Relaxed surfaces of ZrAs2O7 (P21)

Miller indices refer to the conventional cell with roughly a = 4.9 Å, b = 10.8 Å, c = 5.5 Å, beta = 98.6°. A slab's termination, or an adsorbate's site, needn't be the most stable one. Unless it was free, the lattice is the bulk crystal's, which may come from another functional.

A (10-1) slab (12 As, 42 O and 6 Zr atoms), relaxed in r2SCAN:
60
Lattice="6.8494 0 0 0 10.7855 0 0 0 28.1713" pbc="T T F"
O 1.327 4.835 6.921
O 5.793 10.671 7.975
As 2.036 4.636 8.334
O 2.678 3.128 8.796
O 3.295 5.73 8.772
As 5.929 0.537 9.431
O 0.472 1.496 9.74
O 0.866 4.766 9.729
O 5.911 6.798 10.047
O 4.442 1.181 10.054
Zr 2.463 1.72 10.193
Zr 3.857 6.76 10.358
O 1.822 7.16 10.64
As 0.481 6.152 10.666
O 6.361 10.084 10.668
O 4.066 8.649 11.18
O 2.52 3.109 11.692
O 4.054 5.33 11.721
O 2.173 0.381 11.805
As 5.393 9.394 11.885
O 0.224 5.633 12.246
As 3.738 3.888 12.53
O 6.401 8.296 12.637
O 5.084 2.954 12.769
O 4.911 10.567 12.969
As 1.974 0.6 13.434
O 0.435 1.117 13.833
Zr 0.002 6.773 13.96
O 2.134 6.933 13.998
O 3.108 4.374 14.068
O 2.162 9.766 14.103
Zr 5.268 1.38 14.211
O 3.136 1.541 14.173
O 4.835 6.51 14.338
As 3.296 5.992 14.737
O 0.359 5.174 15.203
O 0.186 8.346 15.403
O 5.718 2.904 15.534
As 1.532 9.28 15.642
O 5.046 0.24 15.925
As 6.726 4.001 16.286
O 3.097 5.774 16.366
O 2.75 8.502 16.48
O 1.216 10.723 16.45
O 1.204 3.257 16.991
As 4.788 0.759 17.506
O 3.448 1.767 17.531
O 5.758 4.691 17.504
Zr 1.413 1.367 17.813
Zr 2.807 7.112 17.978
O 6.209 1.405 18.124
O 0.828 6.574 18.118
O 4.798 6.889 18.431
O 4.403 10.159 18.443
As 6.19 5.93 18.74
O 1.974 0.337 19.4
O 2.592 8.521 19.375
As 3.234 10.029 19.837
O 6.326 5.278 20.197
O 3.943 10.228 21.251

A (101) slab (12 As, 42 O and 6 Zr atoms), relaxed in r2SCAN with the first 26 atoms held:
60
Lattice="7.8273 0 0 0 10.7855 0 0 0 26.21" pbc="T T F"
O 3.959 7.125 10.907
O 3.605 9.993 10.935
O 6.379 3.196 11.013
O 1.449 8.589 11.79
O 3.868 1.732 11.896
O 4.222 4.6 11.868
O 1.863 5.821 12.223
As 3.493 6.151 12.173
Zr 0.149 7.007 12.231
As 5.811 4.04 12.331
O 6.506 8.472 12.537
O 0.222 1.355 12.577
O 6.745 5.384 12.636
O 4.037 6.747 13.633
O 5.342 10.777 13.574
O 5.581 3.079 13.673
As 6.276 9.433 13.879
O 2.396 0.428 13.987
As 0.766 0.759 14.037
Zr 4.11 1.614 13.979
O 0.391 7.125 14.314
O 0.037 9.993 14.342
O 2.811 3.196 14.42
O 5.708 8.589 15.197
O 0.3 1.732 15.303
O 0.654 4.6 15.275
O 1.49 3.698 6.87
O 0.06 7.427 7.584
As 1.088 4.08 8.368
O 5.305 6.607 8.465
O 7.333 4.845 8.565
As 7.043 6.574 8.654
O 2.228 5.268 9.045
Zr 3.414 6.809 8.983
O 3.549 1.373 9.107
O 2.343 8.492 9.135
O 0.873 2.845 9.525
O 0.981 10.716 10.146
O 7.357 6.895 10.295
O 5.905 0.548 10.399
As 4.214 0.873 10.48
As 2.032 9.471 10.491
Zr 7.614 1.555 10.606
Zr 4.472 6.948 15.604
As 2.227 4.079 15.719
As 0.046 6.265 15.73
O 6.182 5.94 15.811
O 4.73 1.503 15.915
O 3.278 5.323 16.064
O 3.386 8.238 16.685
O 1.916 3.099 17.076
O 0.71 6.766 17.103
Zr 0.845 1.417 17.227
O 2.031 10.661 17.165
As 5.044 1.181 17.556
O 4.754 10.238 17.645
O 6.782 1.215 17.745
As 3.171 9.473 17.842
O 4.199 2.034 18.626
O 2.769 9.091 19.34
